Relaxed surfaces of CsBi5ZnTi2 (Cmmm)

Miller indices refer to the conventional cell with roughly a = 5.7 Å, b = 9.9 Å, c = 9.2 Å. A slab's termination, or an adsorbate's site, needn't be the most stable one. Unless it was free, the lattice is the bulk crystal's, which may come from another functional.

A (001) slab (20 Bi, 4 Cs, 8 Ti and 4 Zn atoms), relaxed in r2SCAN+rVV10 with the first 26 atoms held:
36
Lattice="5.7085 0 0 0 9.8624 0 0 0 35.8189" pbc="T T F"
Bi 0 0 13.05
Zn 2.854 0 13.05
Ti 1.427 2.466 13.05
Ti 4.281 2.466 13.05
Zn 0 4.931 13.05
Bi 2.854 4.931 13.05
Ti 1.427 7.397 13.05
Ti 4.281 7.397 13.05
Bi 2.854 1.674 15.544
Bi 0 3.258 15.544
Bi 0 6.605 15.544
Bi 2.854 8.189 15.544
Cs 0 0 17.909
Cs 2.854 4.931 17.909
Bi 2.854 1.674 20.275
Bi 0 3.258 20.275
Bi 0 6.605 20.275
Bi 2.854 8.189 20.275
Bi 0 0 22.769
Zn 2.854 0 22.769
Ti 1.427 2.466 22.769
Ti 4.281 2.466 22.769
Zn 0 4.931 22.769
Bi 2.854 4.931 22.769
Ti 1.427 7.397 22.769
Ti 4.281 7.397 22.769
Cs 2.855 4.931 8.604
Bi 2.854 1.615 10.536
Bi 2.854 8.247 10.536
Bi 0 3.196 10.576
Bi 0 6.667 10.576
Bi 2.855 1.735 25.243
Bi 2.855 8.127 25.243
Bi 0 3.316 25.283
Bi 0 6.546 25.283
Cs 0.001 0 27.214

A (021) slab (20 Bi, 4 Cs, 8 Ti and 4 Zn atoms), relaxed in r2SCAN+rVV10 with the first 18 atoms held:
36
Lattice="5.7085 0 0 -2.8542 10.8988 0 0 0 33.6062" pbc="T T F"
Zn 0 6.565 12.588
Bi 2.854 6.565 12.588
Bi 0 9.546 12.952
Bi 2.854 10.263 14.364
Cs 2.854 2.231 14.786
Ti -1.427 7.681 14.786
Ti 1.427 7.681 14.786
Bi 0 5.098 15.208
Bi 2.854 5.815 16.621
Bi 0 8.796 16.985
Zn 2.854 8.796 16.985
Bi 0 0.879 17.349
Bi 2.854 1.595 18.762
Cs 0 4.462 19.184
Ti -1.427 9.912 19.184
Ti 1.427 9.912 19.184
Bi 2.854 7.329 19.606
Bi 0 8.046 21.019
Bi -0.003 3.744 8.425
Zn 2.853 4.295 8.388
Bi 2.851 7.022 8.454
Bi -0.001 7.866 9.838
Cs 2.855 10.759 10.215
Ti -1.374 5.339 10.472
Ti 1.374 5.337 10.471
Bi 2.856 2.76 10.719
Bi 0.001 3.475 12.307
Bi 0 0.351 21.222
Zn 0 10.824 21.54
Bi 2.854 3.522 21.886
Bi 0 4.046 23.31
Ti 1.377 1.509 23.382
Ti 4.331 1.508 23.382
Cs 2.854 7.155 23.746
Bi 0 10.06 24.387
Bi 0 0.044 25.424

A (021) slab (30 Bi, 6 Cs, 12 Ti and 6 Zn atoms), relaxed in r2SCAN+rVV10 with the first 18 atoms held:
54
Lattice="5.7085 0 0 -2.8542 10.8988 0 0 0 42.4014" pbc="T T F"
Bi 0 8.796 16.985
Zn 2.854 8.796 16.985
Bi 0 0.879 17.349
Bi 2.854 1.595 18.762
Cs 0 4.462 19.184
Ti -1.427 9.912 19.184
Ti 1.427 9.912 19.184
Bi 2.854 7.329 19.606
Bi 0 8.046 21.019
Bi 0 0.128 21.383
Zn 2.854 0.128 21.383
Bi 2.854 3.11 21.747
Bi 0 3.826 23.16
Ti 1.427 1.244 23.582
Ti 4.281 1.244 23.582
Cs 2.854 6.693 23.582
Bi 0 9.561 24.004
Bi 2.854 10.277 25.416
Zn 2.854 4.218 8.429
Bi -0.001 3.69 8.454
Bi 2.854 6.954 8.541
Bi 0 7.807 9.839
Cs 2.855 10.715 10.178
Ti -1.374 5.266 10.518
Ti 1.374 5.265 10.518
Bi 2.855 2.663 10.715
Bi 0.001 3.419 12.333
Zn 0 6.667 12.535
Bi 2.854 6.301 12.749
Bi 0 9.501 12.915
Bi 2.854 10.217 14.324
Cs 2.855 2.206 14.789
Ti -1.426 7.659 14.8
Ti 1.426 7.659 14.8
Bi 0 5.088 15.203
Bi 2.854 5.818 16.679
Bi 2.855 2.464 25.72
Zn 0.001 2.315 25.798
Bi 0 5.344 26.066
Bi 2.854 6.046 27.729
Ti 1.435 3.525 27.961
Ti 4.273 3.525 27.961
Cs -0.001 8.872 28.076
Bi -0.001 0.944 28.405
Bi 2.854 1.59 29.731
Bi 0 4.875 29.99
Zn 2.854 4.286 30.419
Bi 2.854 8.071 30.757
Ti -1.379 6.005 32.168
Ti 1.375 6.006 32.171
Bi 0.001 8.548 32.205
Cs -0.001 0.822 32.531
Bi 2.852 3.689 33.255
Bi -0.002 4.589 34.241

A (112) slab (30 Bi, 6 Cs, 12 Ti and 6 Zn atoms), relaxed in r2SCAN+rVV10 with the first 24 atoms held:
54
Lattice="11.3954 0 0 0.0216 13.8601 0 0 0 28.0408" pbc="T T F"
Cs 0 0 12.288
Cs 5.698 0 12.288
Ti 0.011 6.93 12.288
Bi 2.86 6.93 12.288
Ti 5.708 6.93 12.288
Bi 8.557 6.93 12.288
Bi 2.878 2.822 12.83
Bi 8.576 2.822 12.83
Bi 0.04 9.842 12.922
Bi 5.738 9.842 12.922
Zn 1.43 5.169 14.02
Ti 4.279 5.169 14.02
Zn 7.127 5.169 14.02
Ti 9.976 5.169 14.02
Bi 2.819 0.496 15.119
Bi 8.517 0.496 15.119
Bi 5.679 7.515 15.21
Bi 11.377 7.515 15.21
Ti 2.849 3.408 15.753
Bi 5.698 3.408 15.753
Ti 8.547 3.408 15.753
Bi 11.395 3.408 15.753
Cs 2.86 10.338 15.753
Cs 8.557 10.338 15.753
Bi 2.66 8.402 8.219
Bi 8.357 8.402 8.219
Cs 2.853 4.452 9.084
Cs 8.55 4.452 9.084
Bi 5.685 7.043 9.103
Bi 11.383 7.043 9.103
Zn 4.214 8.88 10.628
Zn 9.912 8.88 10.628
Ti 1.469 8.839 10.692
Ti 7.166 8.839 10.692
Bi 0.006 4.043 11.68
Bi 5.704 4.043 11.68
Bi 2.733 11.086 11.71
Bi 8.43 11.086 11.71
Bi 0.054 13.158 16.277
Bi 5.751 13.158 16.277
Bi 2.893 6.297 16.453
Bi 8.591 6.297 16.453
Ti 1.452 1.64 17.463
Ti 7.15 1.64 17.463
Zn 4.261 1.763 17.611
Zn 9.958 1.763 17.611
Bi 2.77 4.01 18.752
Bi 8.468 4.01 18.752
Ti 0.202 13.814 19.027
Ti 5.9 13.814 19.027
Bi 3.028 13.583 19.145
Bi 8.726 13.583 19.145
Bi 0.103 2.674 19.908
Bi 5.801 2.674 19.908
